Relaxed structures: P-62m TaN(10-11) on Pnma CaZrO3(100)

3 cells of TaN(10-11) on 2 of CaZrO3(100), with [1-10-1] along [01-1]; the film is strained by +4.1% and +2.7% in the plane and −1.6% along its normal. The learned potential PET-MAD placed the film on the substrate, for up to three pairs of terminations. DFT then relaxed up to 6 Å on each side of the interface, with the rest of the substrate held and the rest of the film rigid, and the same atoms of each slab alone.

The interface (28 Ca, 45 N, 84 O, 45 Ta and 28 Zr atoms), relaxed in r2SCAN+rVV10:
230
Lattice="5.572 7.9986 0 -5.572 7.9986 0 0 0 44.8" pbc="T T F"
O -1.876 3.867 6.716
O -1.876 8.135 6.722
O 3.696 8.135 6.722
O -1.876 11.866 6.716
O 0.54 2.001 7.212
O 0.54 9.999 7.212
Ca -2.663 6.001 7.396
Ca 2.909 6.001 7.396
Zr -0.169 3.903 7.631
Zr -0.168 8.098 7.634
Zr 5.404 8.098 7.634
Zr -0.169 11.901 7.631
O -0.326 6 7.676
Ca -2.855 10.004 7.673
Ca 2.717 10.004 7.673
O -0.326 13.998 7.676
O 1.7 4.42 8.699
O -3.875 7.573 8.703
O 1.697 7.573 8.703
O 1.7 12.419 8.699
O -1.003 3.583 9.394
O -1.002 8.413 9.398
O 4.57 8.413 9.398
O -1.003 11.582 9.394
Ca 0.105 6 10.121
Ca 0.105 13.998 10.121
O -3.379 9.998 10.162
O 2.192 9.998 10.162
Zr 2.748 3.997 10.416
Zr -2.825 8.002 10.416
Zr 2.747 8.002 10.416
Zr 2.748 11.995 10.416
O -2.182 5.998 10.611
O 3.389 5.998 10.611
Ca -0.075 2.001 10.806
Ca -0.075 9.999 10.806
O 1.116 4.466 11.606
O -4.455 7.531 11.608
O 1.117 7.531 11.608
O 1.116 12.465 11.606
O -1.69 3.545 12.172
O -1.69 8.453 12.172
O 3.882 8.453 12.172
O -1.69 11.544 12.172
Ca -2.861 5.999 13.021
Ca 2.711 5.999 13.021
O 0.597 2 13.084
O 0.597 9.998 13.084
Zr 0 0 13.323
Zr 0 3.999 13.323
Zr 0 7.999 13.323
Zr 0 11.998 13.323
O -0.597 5.999 13.562
Ca -2.711 9.998 13.625
Ca 2.861 9.998 13.625
O -0.597 13.998 13.562
O 1.69 4.454 14.474
O -3.882 7.544 14.474
O 1.69 7.544 14.474
O 1.69 12.452 14.474
O -1.096 3.545 15.055
O -1.096 8.453 15.055
O 4.476 8.453 15.055
O -1.096 11.544 15.055
Ca 0.075 5.999 15.904
Ca 0.075 13.998 15.904
O -3.383 9.998 15.967
O 2.189 9.998 15.967
Zr -2.786 3.999 16.206
Zr 2.786 3.999 16.206
Zr -2.786 7.999 16.206
Zr 2.786 7.999 16.206
O -2.189 5.999 16.445
O 3.383 5.999 16.445
Ca -0.075 2 16.508
Ca -0.075 9.998 16.508
O 1.096 4.454 17.357
O -4.476 7.544 17.357
O 1.096 7.544 17.357
O 1.096 12.452 17.357
O -1.69 3.545 17.938
O -1.69 8.453 17.938
O 3.882 8.453 17.938
O -1.69 11.544 17.938
O 0.597 2 18.85
Ca -2.861 5.999 18.787
Ca 2.711 5.999 18.787
O 0.597 9.998 18.85
Zr 0 0 19.088
Zr 0 3.999 19.088
Zr 0 7.999 19.088
Zr 0 11.998 19.088
O -0.597 5.999 19.327
O -0.597 13.998 19.327
Ca -2.711 9.998 19.39
Ca 2.861 9.998 19.39
O 1.69 4.454 20.239
O -3.882 7.544 20.239
O 1.69 7.544 20.239
O 1.69 12.452 20.239
O -1.077 3.509 20.822
O -1.107 8.496 20.799
O 4.457 8.482 20.789
O -1.123 11.572 20.783
Ca 0.121 5.979 21.73
O -3.43 9.958 21.752
Ca 0.005 13.96 21.803
Zr -2.752 4.06 21.877
Zr -2.781 7.991 21.936
Zr 2.81 7.98 21.95
O 2.261 10.034 21.858
Zr 2.708 3.979 22.001
O -2.168 6.007 22.07
O 3.299 5.985 22.175
Ca -0.064 10.047 22.151
Ca -0.079 2.047 22.387
O -4.42 7.574 23.128
O 1.081 4.387 23.2
O 1.119 7.549 23.174
O 1.202 12.379 23.174
O -1.688 11.285 23.522
O 4.004 8.529 23.555
O -1.518 3.9 23.8
O -1.624 8.111 23.802
O 0.434 10.014 24.344
Ca -2.822 5.864 24.353
Ca 2.569 6.07 24.544
Ca 2.632 10.323 24.502
O -0.708 13.917 24.497
Zr -0.257 11.948 24.826
Zr -0.094 15.821 24.818
O 0.427 1.907 24.878
Ca -2.855 9.733 24.928
Zr 0.145 8.153 24.952
Zr 0.044 3.986 25.262
O 2.146 3.994 25.579
O 0.559 6.171 25.59
O 2.187 8.428 25.578
O -3.854 7.27 25.823
O 1.446 11.986 25.974
N -1.416 5.202 26.703
N -1.073 10.751 26.704
N 4.577 7.989 26.858
Ta 2.758 8.929 27.345
Ta -2.92 6.474 27.387
Ta -2.763 11.806 27.381
N 0.457 3.184 27.639
Ta 0.253 6.354 27.652
N 0.489 8.341 27.662
Ta 0.421 11.786 27.748
Ta 0.415 1.147 27.752
N 0.543 13.777 27.834
Ta -1.539 9.081 28.05
Ta -1.643 3.648 28.078
Ta 4.114 6.346 28.108
N 1.952 5.421 28.53
N 2.016 10.653 28.529
N -3.554 8.088 28.617
N -2.728 5.318 29.183
N 2.924 7.991 29.179
N -2.692 10.704 29.176
Ta 0.96 3.756 29.64
Ta 0.991 9.029 29.649
Ta 1.012 14.393 29.739
N -1.149 3.147 30.09
Ta -1.183 6.387 30.101
N -1.139 8.46 30.076
Ta 4.446 9.076 30.098
Ta -1.163 11.719 30.141
N -1.144 13.792 30.119
Ta 2.28 6.396 30.444
Ta -3.273 9.089 30.462
Ta 2.274 11.703 30.457
N 0.367 5.361 31.006
N -5.181 8.026 31.031
N 0.378 10.662 31.019
N 1.248 2.693 31.539
N 1.255 8.014 31.547
N 1.248 13.334 31.573
Ta -0.665 3.734 32.074
Ta -0.665 9.059 32.077
Ta -0.674 14.4 32.093
N 2.783 5.788 32.471
Ta -2.807 6.394 32.475
N -2.789 8.455 32.471
Ta 2.765 9.06 32.475
N 2.783 11.121 32.471
Ta -2.807 11.726 32.475
Ta 0.634 1.064 32.875
Ta 0.634 6.396 32.875
Ta 0.634 11.729 32.875
N -1.292 5.356 33.404
N 4.28 8.023 33.404
N -1.292 10.689 33.404
N -0.413 2.685 33.947
N -0.413 8.018 33.947
N -0.413 13.35 33.947
Ta -2.315 3.719 34.497
Ta 3.257 6.386 34.497
Ta -2.315 9.052 34.497
Ta 1.081 3.742 34.879
N 1.113 5.809 34.869
N -4.459 8.475 34.869
Ta 1.081 9.075 34.879
N 1.113 11.142 34.869
Ta 1.081 14.407 34.879
Ta -1.021 6.398 35.276
Ta 4.551 9.065 35.276
Ta -1.021 11.731 35.276
N -2.929 5.353 35.766
N 2.643 8.019 35.766
N -2.929 10.685 35.766
N 3.546 5.413 36.422
N -2.026 8.079 36.422
N 3.546 10.746 36.422
Ta 1.437 6.355 36.873
Ta -4.135 9.021 36.873
Ta 1.437 11.687 36.873
Ta -0.366 3.739 37.229
Ta -0.366 9.071 37.229
Ta -0.366 14.404 37.229
N -0.638 5.732 37.327
N 4.934 8.398 37.327
N -0.638 11.064 37.327
Ta -2.798 6.356 37.493
Ta 2.774 9.022 37.493
Ta -2.798 11.688 37.493
N 1.141 2.71 38.086
N 1.141 8.042 38.086
N 1.141 13.375 38.086

The strained slab of P-62m TaN(10-11) alone (45 N and 45 Ta atoms), relaxed in r2SCAN+rVV10:
90
Lattice="5.572 7.9986 0 -5.572 7.9986 0 0 0 25.6" pbc="T T F"
N -1.246 5.396 7.226
N 4.326 8.062 7.226
N -1.246 10.728 7.226
Ta -2.887 6.382 7.766
Ta 2.685 9.049 7.766
Ta -2.887 11.715 7.766
N 0.47 3.098 8.014
N 0.47 8.43 8.014
N 0.47 13.763 8.014
Ta 0.252 1.088 8.074
Ta 0.252 6.421 8.074
Ta 0.252 11.753 8.074
Ta -1.606 3.701 8.38
Ta 3.966 6.367 8.38
Ta -1.606 9.034 8.38
N 1.891 5.404 8.905
N -3.681 8.07 8.905
N 1.891 10.736 8.905
N -2.773 5.368 9.513
N 2.799 8.034 9.513
N -2.773 10.7 9.513
Ta 0.897 3.745 10.003
Ta 0.897 9.078 10.003
Ta 0.897 14.41 10.003
N -1.244 3.165 10.409
Ta -1.24 6.429 10.429
N -1.244 8.498 10.409
Ta 4.332 9.096 10.429
Ta -1.24 11.762 10.429
N -1.244 13.83 10.409
Ta 2.197 6.412 10.785
Ta -3.375 9.078 10.785
Ta 2.197 11.744 10.785
N 0.29 5.37 11.341
N -5.282 8.037 11.341
N 0.29 10.703 11.341
N 1.157 2.699 11.879
N 1.157 8.032 11.879
N 1.157 13.364 11.879
Ta -0.756 3.752 12.403
Ta -0.756 9.085 12.403
Ta -0.756 14.417 12.403
N 2.691 5.807 12.795
Ta -2.899 6.413 12.8
N -2.881 8.473 12.795
Ta 2.673 9.079 12.8
N 2.691 11.14 12.795
Ta -2.899 11.745 12.8
Ta 0.542 1.083 13.2
Ta 0.542 6.415 13.2
Ta 0.542 11.747 13.2
N -1.384 5.375 13.729
N 4.188 8.041 13.729
N -1.384 10.708 13.729
N -0.505 2.704 14.271
N -0.505 8.037 14.271
N -0.505 13.369 14.271
Ta -2.407 3.738 14.822
Ta 3.165 6.404 14.822
Ta -2.407 9.071 14.822
Ta 0.989 3.761 15.203
N 1.021 5.828 15.193
N -4.551 8.494 15.193
Ta 0.989 9.094 15.203
N 1.021 11.16 15.193
Ta 0.989 14.426 15.203
Ta -1.113 6.417 15.6
Ta 4.459 9.083 15.6
Ta -1.113 11.749 15.6
N -3.021 5.371 16.09
N 2.551 8.038 16.09
N -3.021 10.704 16.09
N 3.454 5.432 16.746
N -2.118 8.098 16.746
N 3.454 10.764 16.746
Ta 1.345 6.373 17.197
Ta -4.227 9.04 17.197
Ta 1.345 11.706 17.197
Ta -0.458 3.758 17.553
Ta -0.458 9.09 17.553
Ta -0.458 14.423 17.553
N -0.73 5.751 17.651
N 4.842 8.417 17.651
N -0.73 11.083 17.651
Ta -2.89 6.375 17.817
Ta 2.682 9.041 17.817
Ta -2.89 11.707 17.817
N 1.049 2.729 18.41
N 1.049 8.061 18.41
N 1.049 13.394 18.41
